Relaxed structures: Sr2AuZn2Sb3

In Sr2AuZn2Sb3 at 0.5 GPa, every Sr atom was replaced by Ca, Ba or Eu. Each began in the structure of Sr2AuZn2Sb3, and the atoms and the lattice relaxed at 0.5 GPa within its symmetry.

Sr2AuZn2Sb3 (P63/mmc), at 0.5 GPa, relaxed in PBEsol (VASP):
{"group": "P6_3/mmc", "cell": {"a": 4.579, "c": 23.546}, "sites": [["Au", "2c", "1/3", "2/3", 0.25], ["Sb", "2d", "1/3", "2/3", 0.75], ["Sb", "4f", "1/3", "2/3", 0.0724], ["Sr", "4e", 0, 0, 0.1572], ["Zn", "4f", "1/3", "2/3", 0.5445]]}

Ca2AuZn2Sb3 (P63/mmc), at 0.5 GPa, relaxed in PBEsol (VASP):
{"group": "P6_3/mmc", "cell": {"a": 4.528, "c": 22.39}, "sites": [["Au", "2c", "1/3", "2/3", 0.25], ["Ca", "4e", 0, 0, 0.1592], ["Sb", "2d", "1/3", "2/3", 0.75], ["Sb", "4f", "1/3", "2/3", 0.0774], ["Zn", "4f", "1/3", "2/3", 0.5452]]}

Ba2AuZn2Sb3 (P63/mmc), at 0.5 GPa, relaxed in PBEsol (VASP):
{"group": "P6_3/mmc", "cell": {"a": 4.632, "c": 24.733}, "sites": [["Au", "2c", "1/3", "2/3", 0.25], ["Ba", "4e", 0, 0, 0.1552], ["Sb", "2d", "1/3", "2/3", 0.75], ["Sb", "4f", "1/3", "2/3", 0.0682], ["Zn", "4f", "1/3", "2/3", 0.5435]]}

Eu2AuZn2Sb3 (P63/mmc), at 0.5 GPa, spin-polarized, relaxed in PBEsol (VASP):
{"group": "P6_3/mmc", "cell": {"a": 4.584, "c": 22.069}, "sites": [["Au", "2c", "1/3", "2/3", 0.25], ["Eu", "4e", 0, 0, 0.1577], ["Sb", "2d", "1/3", "2/3", 0.75], ["Sb", "4f", "1/3", "2/3", 0.0748], ["Zn", "4f", "1/3", "2/3", 0.5493]]}
